Relaxed point defects in Sr3Ga3SbSi2O14 (P321)

Each is one defect in a periodic cell, named by the atoms that it adds and removes. Nearby atoms may have rearranged, and its site needn't be the most stable one. Unless it was free, the lattice is the bulk crystal's, which may come from another functional.

One interstitial P atom (Ga9O42PSb3Si6Sr9, charge -2, atomic moments summing to 0.7 μB), loosely relaxed in r2SCAN:
70
Lattice="8.2861 0 -5.0906 -4.143 7.176 -5.0906 4.143 7.176 5.0906" pbc="T T T"
Ga 5.168 5.372 -7.722
Ga 2.032 7.4 -7.663
Ga 5.316 8.713 -7.611
O 5.691 6.839 -6.799
O 3.688 8.649 -6.67
O 4.698 3.927 -6.623
O 2.629 6.146 -6.465
Sb 3.923 7.163 -5.281
Sr 2.258 10.366 -5.322
Sr -0.512 7.295 -5.185
Sr 6.6 11.158 -5.16
Sr 6.495 3.074 -5.051
Sr 2.338 4.174 -5.054
O 2.464 8.103 -4.262
O 6.825 0.839 -4.154
O -2.709 8.005 -4.203
P 5.849 8.147 -4.127
O -0.009 9.686 -4.065
O 8.187 12.757 -4.06
O 4.081 2.541 -3.969
O 6.33 6.636 -3.755
O 8.406 9.82 -3.832
O 3.56 5.793 -3.511
O 0.707 3.436 -3.365
O -1.541 4.706 -3.35
O 2.611 12.002 -3.376
O 9.023 5.939 -3.311
O 9.156 3.365 -3.166
O 0.653 6.085 -3.219
O 4.991 10.881 -3.157
O 4.689 13.529 -3.182
O 6.755 4.324 -2.91
Si -0.06 4.712 -2.686
Ga 2.184 7.096 -2.727
Ga 5.205 5.452 -2.62
Si 4.078 12.126 -2.616
Si 8.337 4.63 -2.542
Ga 10.238 7.159 -2.544
Si 0.08 9.609 -2.474
Si 4.06 2.541 -2.372
Ga 5.203 9.206 -2.311
Si 8.329 9.694 -2.248
O 1.175 8.556 -1.877
O -1.334 9.216 -1.759
O 5.106 1.474 -1.709
O 2.624 2.11 -1.698
O 4.409 3.962 -1.656
O 0.468 11.024 -1.725
O 9.237 8.464 -1.643
O 6.887 9.444 -1.486
O -0.245 1.597 -1.274
O 11.123 6.205 -1.265
O 1.448 13.734 -1.281
O -0.063 4.637 -1.077
O 5.483 6.501 -1.11
O 2.544 6.408 -1.016
O 4.005 8.89 -0.989
O 3.979 12.056 -1.013
O 8.43 4.801 -0.942
Sr -0.141 7.047 -0.367
Sr 2.257 10.307 -0.075
Sr 2.333 4.023 0.007
Sb 4.029 7.185 0.016
Sr 7.653 7.242 -0.049
O 3.906 5.58 1.15
O 5.523 7.786 1.181
O 2.716 8.11 1.18
Ga 5.148 5.395 2.476
Ga 5.168 8.953 2.528
Sb 4.118 7.18 4.972

One interstitial P atom (Ga9O42PSb3Si6Sr9, atomic moments summing to 0.6 μB), loosely relaxed in r2SCAN:
70
Lattice="8.2861 0 -5.0906 -4.143 7.176 -5.0906 4.143 7.176 5.0906" pbc="T T T"
Ga 5.169 5.373 -7.742
Ga 5.27 8.861 -7.665
Ga 2.013 7.368 -7.636
O 4.742 3.816 -6.822
O 6.885 9.135 -6.79
O 3.818 8.724 -6.536
O 5.545 6.556 -6.419
O 2.715 6.238 -6.341
Sb 4.039 7.204 -5.279
Sr 2.261 10.388 -5.262
Sr -0.568 7.234 -5.187
Sr 6.519 11.211 -5.195
Sr 6.449 3.059 -5.135
Sr 2.367 4.169 -4.981
O 6.894 0.875 -4.054
O 2.736 8.176 -4.116
O 4.108 2.469 -3.978
O -2.707 7.791 -4.012
P 5.814 8.171 -3.972
O -0.072 9.633 -4.035
O 8.118 12.711 -4.023
O 3.967 5.731 -3.898
O 8.132 9.552 -3.906
O 6.619 6.92 -3.513
O 0.607 3.401 -3.405
O -1.493 4.951 -3.44
O 9.108 5.907 -3.383
O 0.86 6.024 -3.355
O 2.548 12.073 -3.364
O 9.142 3.385 -3.264
O 4.877 10.896 -3.271
O 4.697 13.531 -3.156
O 6.776 4.395 -3.086
Si -0.022 4.765 -2.752
Ga 2.146 7.226 -2.684
Si 8.335 4.661 -2.625
Ga 5.28 5.419 -2.605
Ga 10.236 7.148 -2.559
Si 4.023 12.142 -2.633
Si 4.09 2.5 -2.382
Si -0.003 9.595 -2.443
Si 8.249 9.597 -2.305
Ga 5.141 9.382 -2.24
O 1.107 8.56 -1.84
O 5.148 1.473 -1.658
O 2.64 2.093 -1.715
O 4.422 3.958 -1.718
O 9.174 8.401 -1.671
O 0.375 11.017 -1.708
O 6.83 9.474 -1.46
O -0.179 1.6 -1.19
O 11.108 6.233 -1.244
O 1.423 13.686 -1.226
O -0.044 4.704 -1.148
O 2.632 6.369 -1.137
O 5.469 6.496 -1.12
O 3.9 8.874 -1.051
O 8.378 4.805 -1.024
O 4.008 11.989 -1.036
Sr -0.097 7.042 -0.299
Sr 2.343 4.048 -0.061
Sb 4.019 7.194 0.006
Sr 7.62 7.237 -0.042
Sr 2.229 10.341 -0.037
O 3.864 5.596 1.143
O 2.662 8.104 1.135
O 5.488 7.81 1.17
Ga 5.065 5.398 2.503
Ga 5.158 8.962 2.538
Sb 4.107 7.155 5.023

One interstitial P atom (Ga9O42PSb3Si6Sr9, charge +2, atomic moments summing to 0.8 μB), loosely relaxed in r2SCAN:
70
Lattice="8.2861 0 -5.0906 -4.143 7.176 -5.0906 4.143 7.176 5.0906" pbc="T T T"
Ga 2.066 7.213 -7.706
Ga 4.985 9.06 -7.673
Ga 4.314 5.27 -7.401
O 6.686 9.376 -6.881
O 4.803 3.661 -6.779
O 1.026 8.443 -6.835
O 5.676 6.365 -6.659
O 2.873 6.024 -6.515
O 3.905 8.823 -6.247
Sr -0.344 7.202 -5.303
Sr 6.423 11.19 -5.172
Sr 6.583 3.103 -5.099
Sr 2.331 10.353 -5.07
Sr 2.33 3.987 -4.977
Sr 7.796 7.232 -4.957
Sb 4.086 7.28 -4.898
O 8.234 12.578 -4.093
O 4.278 2.399 -4.015
O -0.02 9.532 -3.996
O 3.958 5.553 -3.856
O 8.253 9.52 -3.941
O 7.329 0.901 -3.792
O 5.634 7.892 -3.832
O 2.756 8.204 -3.824
O -2.528 7.617 -3.741
O 8.779 3.399 -3.527
O 0.419 3.366 -3.385
O 6.81 5.086 -3.444
O -1.363 5.328 -3.432
O 1.147 5.892 -3.428
O 9.28 5.918 -3.438
O 4.769 10.61 -3.364
O 2.689 12.18 -3.382
O 5.06 13.205 -3.449
Si 8.282 4.796 -2.776
Si 0.145 4.816 -2.724
P -1.584 6.763 -2.684
Si 4.186 11.998 -2.716
Ga 1.066 12.529 -2.562
Ga 1.055 1.803 -2.537
Ga 5.206 5.415 -2.53
Ga 5.198 9.037 -2.46
Si 4.214 2.444 -2.422
Ga 2.02 7.243 -2.443
Si -0.063 9.569 -2.395
Si 8.291 9.469 -2.344
O 2.714 2.227 -1.78
O 4.754 3.811 -1.697
O 9.204 8.278 -1.702
O 0.467 10.981 -1.726
O 0.899 8.471 -1.62
O 6.825 9.358 -1.621
O 8.291 4.745 -1.181
O 11.115 6.247 -1.161
O 5.575 6.552 -1.152
O 0.037 4.839 -1.141
O 2.803 6.324 -1.083
O 3.977 8.849 -1.115
O 4.201 12.034 -1.117
O 1.546 13.634 -1.15
O 0.03 1.573 -1.035
Sb 0.05 14.225 -0.062
Sr 2.422 4.11 -0.008
Sb 4.147 7.243 0.027
Sr 7.698 7.154 -0.023
Sr 2.253 10.327 0.029
O 4.003 5.649 1.197
O 5.631 7.901 1.157
O 2.875 8.171 1.233
Ga 2.096 7.132 2.51

One interstitial P atom (Ga9O42PSb3Si6Sr9, charge +4, atomic moments summing to 0.9 μB), loosely relaxed in r2SCAN:
70
Lattice="8.2861 0 -5.0906 -4.143 7.176 -5.0906 4.143 7.176 5.0906" pbc="T T T"
O 4.29 5.813 -8.722
O 2.894 7.731 -8.722
O 5.253 7.98 -8.722
P 4.146 7.175 -7.638
Ga 5.78 5.039 -7.528
Ga 1.48 6.826 -7.527
Ga 5.179 9.658 -7.528
O 4.778 3.767 -6.716
O 3.056 6.319 -6.682
O 5.433 6.658 -6.684
O 0.877 8.329 -6.717
O 3.95 8.548 -6.683
O 6.781 9.427 -6.716
Sr 2.47 4.066 -5.157
Sr 7.675 7.276 -5.158
Sr 2.296 10.181 -5.158
Sr 6.448 2.948 -4.979
Sr -0.665 7.295 -4.977
Sr 6.656 11.28 -4.977
Sb 4.147 7.175 -4.768
O 4.134 2.305 -3.946
O 8.838 3.554 -3.874
O -1.337 4.923 -3.875
O -0.064 9.62 -3.946
O 8.37 9.598 -3.945
O 4.937 13.047 -3.874
O 3.873 5.535 -3.742
O 5.703 7.757 -3.742
O 2.863 8.232 -3.742
O 6.718 4.933 -3.359
O 0.921 6.067 -3.358
O 4.8 10.521 -3.357
O 0.822 3.446 -3.326
O 9.033 6.163 -3.323
O 2.579 11.914 -3.322
Si 0.018 4.789 -2.923
Si 8.276 4.793 -2.922
Si 4.144 11.942 -2.921
Ga 5.155 5.293 -2.444
Ga 2.013 7.242 -2.443
Ga 5.27 8.988 -2.443
Si 4.077 2.305 -2.35
Si 8.397 9.55 -2.349
Si -0.036 9.669 -2.349
O 4.637 3.694 -1.663
O 0.887 8.489 -1.663
O 6.914 9.339 -1.663
O 2.622 2.061 -1.647
O 9.337 8.414 -1.644
O 0.477 11.05 -1.644
O 8.567 4.149 -1.448
O -0.686 4.857 -1.448
O 4.556 12.517 -1.447
O -0.146 1.63 -1.109
O 11.092 6.23 -1.107
O 1.491 13.662 -1.107
O 2.731 6.36 -1.03
O 5.56 6.354 -1.028
O 4.148 8.804 -1.03
Sr 2.541 4.056 -0.124
Sr 7.65 7.342 -0.123
Sr 2.25 10.124 -0.124
Sb 4.147 7.173 0.089
O 3.833 5.64 1.304
O 5.63 7.668 1.305
O 2.977 8.211 1.305
Ga 5.173 5.414 2.537
Ga 2.108 7.165 2.537
Ga 5.155 8.944 2.535
Sb 4.146 7.174 4.982

One interstitial Co atom (CoGa9O42Sb3Si6Sr9, charge +3), loosely relaxed in r2SCAN:
70
Lattice="8.2861 0 -5.0906 -4.143 7.176 -5.0906 4.143 7.176 5.0906" pbc="T T T"
Ga 5.442 5.062 -7.599
Co 4.121 7.149 -7.607
Ga 5.313 9.313 -7.621
Ga 1.564 6.91 -7.502
O 4.756 3.687 -6.666
O 0.862 8.386 -6.713
O 6.847 9.393 -6.69
O 2.946 6.348 -6.363
O 5.482 6.499 -6.383
O 4.062 8.639 -6.387
Sr 2.409 4.048 -5.127
Sr 7.748 7.165 -5.142
Sr 2.286 10.254 -5.14
Sr -0.648 7.249 -4.98
Sb 4.166 7.185 -4.958
Sr 6.541 11.24 -4.995
Sr 6.48 2.983 -4.944
O 4.114 2.33 -3.938
O 3.971 5.573 -3.913
O 5.653 7.876 -3.94
O 2.856 8.145 -3.905
O -0.105 9.579 -3.943
O 8.366 9.615 -3.921
O -2.886 7.873 -3.755
O 5.042 13.054 -3.779
O 6.972 0.663 -3.713
O 8.263 12.833 -3.732
O 8.772 3.447 -3.553
O -1.384 4.948 -3.561
O 0.675 3.383 -3.407
O 6.725 4.995 -3.399
O 0.965 5.986 -3.423
O 9.134 6 -3.386
O 2.624 12.052 -3.361
O 4.758 10.526 -3.3
Si 4.166 11.974 -2.869
Si 0.073 4.769 -2.778
Si 8.22 4.799 -2.756
Ga 5.133 5.332 -2.5
Ga 2.051 7.2 -2.536
Ga 5.23 8.925 -2.474
Si 0.023 9.625 -2.353
Si 4.059 2.362 -2.341
Si 8.345 9.489 -2.329
O 2.593 2.126 -1.651
O 4.607 3.765 -1.673
O 9.265 8.318 -1.663
O 0.95 8.436 -1.696
O 6.859 9.287 -1.666
O 0.57 11.006 -1.68
O 4.508 12.522 -1.379
O 8.277 4.582 -1.177
O -0.121 4.813 -1.192
O 11.125 6.17 -1.173
O 2.818 6.292 -1.159
O 5.555 6.524 -1.189
O -0.183 1.585 -1.131
O 4.057 8.804 -1.084
O 1.46 13.646 -1.103
Sr 2.338 4.114 -0.083
Sr 7.653 7.207 -0.091
Sb 4.132 7.166 0.033
Sr 2.286 10.169 -0.04
O 3.934 5.568 1.182
O 2.863 8.112 1.215
O 5.589 7.709 1.262
Ga 5.173 5.413 2.525
Ga 2.072 7.113 2.526
Ga 5.145 8.945 2.54
Sb 4.102 7.14 5.013

One interstitial Co atom (CoGa9O42Sb3Si6Sr9, charge +1, atomic moments summing to 1.9 μB), loosely relaxed in r2SCAN:
70
Lattice="8.2861 0 -5.0906 -4.143 7.176 -5.0906 4.143 7.176 5.0906" pbc="T T T"
Ga 2.046 7.14 -7.673
Ga 5.264 8.993 -7.669
Ga 5.153 5.403 -7.609
O 0.928 8.415 -6.875
O 4.763 3.781 -6.783
O 2.905 6.258 -6.314
O 4.081 8.86 -6.279
O 5.612 6.49 -6.214
Sr 2.315 10.375 -5.28
Sr 7.821 7.204 -5.191
Sb 4.158 7.258 -5.156
Sr 6.524 3.067 -5.1
Sr 2.274 4.082 -5.108
Sr -0.541 7.217 -5.1
Sr 6.465 11.169 -5.05
O 2.649 8.127 -4.162
O 6.952 0.866 -3.969
O 4.109 2.463 -4.014
O 5.638 7.873 -3.997
O 0 9.644 -4.031
O 8.171 12.691 -3.959
O -2.695 7.815 -3.927
O 8.308 9.526 -3.933
O 3.806 5.808 -3.775
O 0.512 3.356 -3.369
O 8.9 3.43 -3.367
O 6.759 4.944 -3.391
O 0.919 5.894 -3.439
O 9.148 6.019 -3.383
O 2.677 12.167 -3.43
O 5.129 13.016 -3.407
O -1.491 5.035 -3.33
O 4.604 10.422 -3.25
Si -0.012 4.757 -2.692
Si 8.267 4.806 -2.723
Ga 2.221 6.933 -2.709
Si 4.13 11.913 -2.691
Ga 5.168 5.424 -2.581
Co 2.988 9.224 -2.551
Ga 1.066 12.553 -2.555
Ga 1.037 1.776 -2.525
Ga 10.333 7.152 -2.497
Si 4.119 2.427 -2.42
Ga 5.351 8.72 -2.394
Si 0.077 9.579 -2.437
Si 8.343 9.56 -2.333
O 1.123 8.418 -1.873
O 2.658 2.19 -1.709
O 4.642 3.849 -1.744
O -1.378 9.27 -1.719
O 0.613 10.953 -1.706
O 9.245 8.382 -1.63
O 6.867 9.377 -1.642
O 5.53 6.762 -1.34
O -0.152 1.553 -1.158
O 11.141 6.174 -1.181
O 1.474 13.685 -1.177
O 0.044 4.789 -1.098
O 8.229 4.831 -1.121
O 2.8 6.298 -1.086
O 4.105 12.019 -1.097
O 4.099 8.953 -0.947
Sr 2.363 4.077 -0.007
Sb 0.002 14.303 -0.01
Sb 4.113 7.22 0.059
Sr 7.753 7.171 0.05
Sr 2.274 10.369 0.184
O 4.061 5.564 1.113
O 5.611 7.812 1.191
O 2.807 8.099 1.223

One interstitial Co atom (CoGa9O42Sb3Si6Sr9, charge -1, atomic moments summing to 1.9 μB), loosely relaxed in r2SCAN:
70
Lattice="8.2861 0 -5.0906 -4.143 7.176 -5.0906 4.143 7.176 5.0906" pbc="T T T"
Ga 5.17 5.391 -7.663
Ga 5.242 8.981 -7.745
Ga 2.184 7.462 -7.58
O 4.643 3.833 -6.77
O 3.704 8.755 -6.781
O 6.807 9.223 -6.755
O 5.609 6.493 -6.278
O 2.818 6.37 -6.228
Sr 6.503 3.06 -5.172
Sr 2.367 4.18 -5.178
Sr 7.818 7.136 -5.231
Sr -0.493 7.289 -5.215
Sb 4.162 7.423 -5.17
Sr 6.616 11.209 -5.16
O 6.855 0.852 -4.154
O 4.064 2.443 -4.093
O 2.428 8.366 -4.053
O -2.677 7.79 -3.987
O -0.187 9.608 -4.005
O 8.309 9.547 -3.947
O 8.109 12.758 -3.937
O 3.694 5.964 -3.722
Co 3.904 9.486 -3.671
O 0.652 3.381 -3.435
O 9.116 3.485 -3.39
O -1.546 4.786 -3.389
O 0.784 6 -3.392
O 6.174 7.098 -3.394
O 9.029 6.044 -3.343
O 2.703 11.974 -3.336
O 5.085 10.846 -3.239
O 6.755 4.49 -3.133
O 4.879 13.48 -3.12
Si -0.034 4.727 -2.762
Si 8.32 4.721 -2.662
Ga 5.233 5.554 -2.691
Ga 2.13 7.104 -2.691
Ga 10.32 7.144 -2.565
Si 4.195 12.095 -2.612
Ga 1.058 12.513 -2.567
Si 4.041 2.504 -2.5
Ga 5.532 8.483 -2.402
Si -0.017 9.536 -2.418
Si 8.358 9.574 -2.35
O 4.334 3.995 -1.901
O 5.13 1.531 -1.756
O 2.636 2.069 -1.776
O 0.977 8.4 -1.781
O 9.366 8.466 -1.678
O 0.507 10.929 -1.711
O 6.944 9.266 -1.573
O 11.172 6.192 -1.26
O -0.09 1.583 -1.178
O -0.027 4.708 -1.156
O 8.419 4.762 -1.057
O 2.679 6.348 -1.074
O 4.225 8.659 -1.073
O 1.483 13.587 -1.149
O 5.598 6.223 -0.965
O 4.113 11.973 -1.018
Sr 6.204 3.446 -0.408
Sr 2.318 4.043 -0.161
Sr 2.396 10.203 -0.109
Sr 7.799 7.204 0.002
Sb 4.131 7.048 0.051
O 3.938 5.447 1.181
O 2.907 8.085 1.217
O 5.605 7.61 1.272
Ga 5.151 8.917 2.468
Sb 4.149 7.135 5.032

One interstitial Co atom (CoGa9O42Sb3Si6Sr9, charge -3), loosely relaxed in r2SCAN:
70
Lattice="8.2861 0 -5.0906 -4.143 7.176 -5.0906 4.143 7.176 5.0906" pbc="T T T"
Ga 5.332 5.424 -7.656
Ga 5.193 9.037 -7.687
Ga 2.01 7.203 -7.583
O 5.108 3.701 -6.979
O 6.71 9.828 -6.961
O 3.904 8.801 -6.439
O 5.604 6.565 -6.287
O 2.818 6.281 -6.239
Sr 2.283 10.37 -5.159
Sr 6.546 2.992 -5.104
Sr 2.299 4.114 -5.111
Sr 7.819 7.06 -5.102
Sb 4.15 7.32 -5.142
Sb 8.27 14.244 -5.007
Sr -0.452 7.223 -4.894
Sr 6.398 11.074 -4.851
O 5.731 8.198 -4.316
O 2.673 8.251 -4.233
O -0.121 9.758 -4.166
O 8.512 9.462 -4.085
O 4.109 2.483 -4.027
O 4.095 5.707 -3.998
O 6.954 0.871 -3.893
O -2.688 7.768 -3.85
O 8.155 12.66 -3.828
O 8.776 3.372 -3.511
O 2.635 12.271 -3.46
O 0.475 3.326 -3.438
O 6.755 4.803 -3.446
O -1.32 5.201 -3.449
O 5.094 13.087 -3.37
O 1.221 5.764 -3.283
O 4.507 10.523 -3.294
O 9.093 5.956 -3.246
Si 0.08 4.741 -2.714
Si 8.218 4.704 -2.711
Si 4.074 11.967 -2.699
Ga 5.252 5.509 -2.599
Co 3.385 8.879 -2.571
Si -0.088 9.637 -2.558
Si 8.517 9.529 -2.48
Si 4.042 2.504 -2.42
Ga 5.563 8.52 -2.428
Ga 1.993 7.198 -2.252
O 0.254 8.081 -2.188
O 6.979 9.64 -1.909
O 0.889 10.762 -1.883
O 4.947 1.28 -1.762
O 2.537 2.359 -1.815
O 4.622 3.927 -1.755
O 6.232 6.867 -1.826
O 9.276 8.29 -1.727
O -0.059 1.495 -1.053
O -0.081 4.645 -1.132
O 8.206 4.621 -1.113
O 4.093 12.116 -1.102
O 1.458 13.486 -0.972
O 10.987 6.182 -0.924
O 4.329 9.032 -0.862
O 2.002 6.532 -0.491
Sr 2.25 4.144 0.01
Sb 4.008 7.104 0.011
Sr 7.796 7.141 0.023
Sr 2.468 10.358 0.05
O 5.677 7.526 1.405
O 3.087 8.205 1.447
O 3.606 5.623 1.645
Ga 5.198 5.452 2.545
Ga 5.034 8.864 2.469
Ga 2.213 6.956 2.551

One interstitial Co atom (CoGa9O42Sb3Si6Sr9, charge -2, atomic moments summing to 1 μB), loosely relaxed in r2SCAN:
70
Lattice="8.2861 0 -5.0906 -4.143 7.176 -5.0906 4.143 7.176 5.0906" pbc="T T T"
Ga 5.334 5.445 -7.663
Ga 5.174 9.04 -7.692
Ga 2.009 7.205 -7.591
O 5.126 3.72 -6.983
O 6.691 9.824 -6.961
O 3.906 8.807 -6.412
O 5.612 6.556 -6.263
O 2.823 6.288 -6.238
Sb 4.155 7.309 -5.155
Sr 2.27 10.365 -5.195
Sr 6.559 2.999 -5.107
Sr 2.33 4.14 -5.078
Sr 7.809 7.059 -5.07
Sb 8.271 14.248 -5.009
Sr -0.489 7.21 -4.934
Sr 6.406 11.106 -4.873
O 5.686 8.202 -4.271
O 2.67 8.207 -4.186
O -0.11 9.752 -4.155
O 8.486 9.463 -4.066
O 4.129 2.493 -4.03
O 6.966 0.877 -3.889
O 4.064 5.761 -3.938
O -2.692 7.758 -3.837
O 8.155 12.666 -3.831
O 0.473 3.316 -3.453
O 8.763 3.372 -3.513
O 6.773 4.85 -3.476
O -1.325 5.195 -3.457
O 2.633 12.234 -3.448
O 5.084 13.095 -3.361
O 1.206 5.763 -3.313
O 9.128 5.952 -3.262
O 4.553 10.516 -3.279
Si 0.075 4.733 -2.727
Si 8.228 4.718 -2.724
Si 4.083 11.959 -2.691
Ga 5.281 5.515 -2.597
Co 3.332 8.872 -2.594
Si -0.111 9.622 -2.55
Si 8.522 9.551 -2.463
Ga 1.058 12.554 -2.508
Si 4.062 2.509 -2.425
Ga 5.602 8.59 -2.426
Ga 1.912 7.185 -2.275
O 0.22 8.064 -2.174
O 6.994 9.675 -1.862
O 4.974 1.297 -1.752
O 2.558 2.35 -1.816
O 4.641 3.936 -1.764
O 6.202 6.92 -1.837
O 0.879 10.723 -1.844
O 9.282 8.307 -1.722
O -0.052 1.493 -1.065
O -0.063 4.648 -1.143
O 8.183 4.643 -1.125
O 4.085 12.085 -1.094
O 4.263 8.955 -0.981
O 1.457 13.49 -0.984
O 10.994 6.186 -0.935
O 2.043 6.522 -0.544
Sr 2.246 4.126 0.003
Sr 7.804 7.149 0.014
Sb 4.041 7.032 0.058
Sr 2.444 10.349 0.11
O 5.683 7.562 1.351
O 3.087 8.183 1.422
O 3.641 5.607 1.638
Ga 5.062 8.864 2.472
Ga 2.207 6.985 2.565

One interstitial Co atom (CoGa9O42Sb3Si6Sr9, atomic moments summing to 1.1 μB), loosely relaxed in r2SCAN:
70
Lattice="8.2861 0 -5.0906 -4.143 7.176 -5.0906 4.143 7.176 5.0906" pbc="T T T"
Ga 2.047 7.139 -7.674
Ga 5.277 9 -7.669
Ga 5.159 5.379 -7.614
O 0.91 8.398 -6.889
O 4.733 3.763 -6.788
O 2.928 6.24 -6.345
O 4.086 8.868 -6.296
O 5.61 6.493 -6.247
Sr 7.838 7.204 -5.221
Sb 4.156 7.267 -5.162
Sr 2.332 10.37 -5.223
Sr 6.511 3.065 -5.104
Sr 2.258 4.064 -5.137
Sr -0.502 7.223 -5.069
Sr 6.459 11.165 -5.042
O 2.579 8.122 -4.281
O 5.693 7.855 -4.062
O 6.961 0.871 -3.966
O 4.099 2.464 -4.012
O -0.025 9.648 -4.026
O 8.19 12.686 -3.972
O -2.683 7.83 -3.934
O 8.308 9.524 -3.947
O 3.826 5.777 -3.809
O 0.542 3.373 -3.356
O 8.892 3.431 -3.372
O 6.748 4.929 -3.381
O 0.952 5.91 -3.386
O 9.136 6.018 -3.379
O 2.682 12.211 -3.426
O 5.134 13.034 -3.433
O -1.472 5.035 -3.335
O 4.613 10.46 -3.294
Si 0.005 4.767 -2.679
Si 8.257 4.802 -2.721
Ga 2.306 6.95 -2.692
Si 4.14 11.925 -2.707
Ga 5.158 5.422 -2.573
Co 3.062 9.085 -2.562
Ga 1.036 1.785 -2.52
Ga 10.322 7.148 -2.488
Si 4.116 2.426 -2.416
Ga 5.281 8.659 -2.427
Si 0.087 9.59 -2.431
Si 8.312 9.54 -2.347
O 1.096 8.429 -1.845
O 2.657 2.197 -1.701
O 4.651 3.838 -1.736
O -1.38 9.3 -1.715
O 6.825 9.338 -1.687
O 0.61 10.978 -1.721
O 9.219 8.373 -1.626
O 5.52 6.729 -1.301
O 11.137 6.186 -1.166
O 1.488 13.691 -1.161
O -0.146 1.563 -1.147
O 0.019 4.769 -1.083
O 8.235 4.836 -1.12
O 4.142 12.062 -1.113
O 2.763 6.263 -1.018
O 4.11 9.022 -0.841
Sr 2.366 4.069 0.015
Sb 0.012 14.309 -0.005
Sb 4.084 7.246 0.066
Sr 7.726 7.17 0.053
Sr 2.28 10.371 0.134
O 4.036 5.592 1.147
O 5.601 7.801 1.216
O 2.793 8.12 1.257
Ga 5.213 5.406 2.535

One interstitial Co atom (CoGa9O42Sb3Si6Sr9, charge +2, atomic moments summing to 1 μB), loosely relaxed in r2SCAN:
70
Lattice="8.2861 0 -5.0906 -4.143 7.176 -5.0906 4.143 7.176 5.0906" pbc="T T T"
Ga 2.185 7.028 -7.788
Ga 5.18 9.033 -7.661
Ga 5.18 5.425 -7.644
O 0.795 8.204 -6.88
O 4.665 3.869 -6.773
O 5.61 6.544 -6.248
O 4.229 8.947 -6.086
O 2.662 6.675 -6.019
Co 1.556 8.024 -5.189
Sr 6.464 3.191 -5.1
Sr -0.876 6.892 -5.095
Sr 2.511 10.687 -5.084
Sr 6.419 11.2 -5.115
Sr 2.37 4.145 -5.041
Sr 7.779 7.148 -5.034
Sb 4.307 7.287 -5.017
O 0.317 9.166 -4.164
O 4.073 2.396 -3.97
O 8.257 9.696 -3.993
O 6.891 1.069 -3.922
O 4.008 5.683 -3.894
O -2.798 7.825 -3.916
O 2.849 8.13 -3.851
O 5.693 7.903 -3.818
O 7.874 12.973 -3.645
O 0.499 3.376 -3.435
O 8.727 3.391 -3.424
O -1.518 5.02 -3.423
O 6.781 5.085 -3.395
O 0.95 5.926 -3.438
O 9.246 5.938 -3.432
O 4.575 10.546 -3.384
O 5.156 13.038 -3.434
O 2.727 12.413 -3.342
Si -0.016 4.777 -2.744
Si 8.265 4.815 -2.747
Si 4.162 11.977 -2.687
Ga 1.044 12.516 -2.565
Ga 5.163 5.355 -2.497
Ga 2.108 7.052 -2.478
Ga 10.303 7.186 -2.528
Ga 5.18 9.042 -2.466
Si 0.17 9.412 -2.547
Si 4.093 2.358 -2.374
Si 8.255 9.657 -2.389
O -1.382 9.544 -2.056
O 0.914 10.753 -2
O 9.168 8.447 -1.758
O 2.607 2.193 -1.691
O 4.79 3.687 -1.716
O 0.886 8.209 -1.691
O 6.78 9.473 -1.671
O -0.187 1.589 -1.19
O 8.327 4.847 -1.151
O 2.926 6.098 -1.179
O 3.973 8.638 -1.167
O -0.014 4.794 -1.149
O 10.948 6.28 -1.067
O 4.183 11.941 -1.092
O 5.65 6.37 -1.048
O 1.219 13.446 -1.012
Sr 2.253 4.034 0.018
Sb 4.159 7.075 0.037
Sr 7.765 7.24 0.027
Sb 12.273 7.229 0.018
Sr 2.372 10.182 -0.005
O 2.825 8.017 1.148
O 3.979 5.459 1.174
O 5.567 7.75 1.25
Ga 5.138 8.987 2.521

One interstitial Co atom (CoGa9O42Sb3Si6Sr9, charge +4, atomic moments summing to 1 μB), loosely relaxed in r2SCAN:
70
Lattice="8.2861 0 -5.0906 -4.143 7.176 -5.0906 4.143 7.176 5.0906" pbc="T T T"
Ga 5.505 5.026 -7.608
Co 4.081 7.146 -7.624
Ga 5.313 9.373 -7.598
Ga 1.449 6.852 -7.389
O 4.752 3.706 -6.656
O 0.872 8.404 -6.672
O 6.839 9.38 -6.663
O 5.426 6.528 -6.452
O 2.947 6.348 -6.376
O 4.034 8.617 -6.421
Sr 2.426 4.004 -5.107
Sr 7.766 7.177 -5.134
Sr 2.256 10.265 -5.144
Sr 6.552 11.232 -4.979
Sr 6.474 3 -4.949
Sb 4.153 7.191 -4.933
Sr -0.66 7.273 -4.939
O 5.654 7.899 -3.97
O 4.13 2.301 -3.928
O 3.996 5.559 -3.942
O 2.831 8.147 -3.92
O -0.16 9.586 -3.934
O 8.394 9.64 -3.917
O 5.058 13.059 -3.773
O 6.981 0.611 -3.661
O -2.929 7.878 -3.717
O 8.297 12.851 -3.719
O 8.77 3.447 -3.594
O -1.374 4.961 -3.629
O 0.684 3.39 -3.394
O 6.727 4.993 -3.385
O 0.973 5.99 -3.42
O 9.132 6.009 -3.374
O 2.633 12.041 -3.383
O 4.777 10.519 -3.284
Si 4.168 11.96 -2.886
Si 0.063 4.778 -2.799
Si 8.228 4.791 -2.765
Ga 5.132 5.33 -2.498
Ga 2.046 7.21 -2.527
Ga 5.253 8.913 -2.463
Si 4.054 2.356 -2.333
Si 8.368 9.495 -2.326
Si 0.007 9.637 -2.348
O 2.59 2.108 -1.65
O 4.585 3.771 -1.678
O 9.299 8.337 -1.653
O 0.946 8.451 -1.702
O 6.884 9.272 -1.668
O 0.555 11.021 -1.689
O 4.494 12.546 -1.39
O 8.322 4.501 -1.196
O -0.236 4.837 -1.226
O 11.116 6.176 -1.151
O 2.817 6.301 -1.158
O 5.56 6.534 -1.202
O -0.163 1.6 -1.104
O 4.073 8.804 -1.082
O 1.487 13.629 -1.107
Sr 2.345 4.116 -0.101
Sr 7.665 7.208 -0.099
Sr 2.294 10.157 -0.073
Sb 4.138 7.166 0.032
O 3.927 5.569 1.18
O 2.899 8.127 1.238
O 5.6 7.684 1.275
Ga 5.188 5.415 2.5
Ga 2.081 7.117 2.523
Ga 5.141 8.942 2.531
Sb 4.131 7.134 4.972
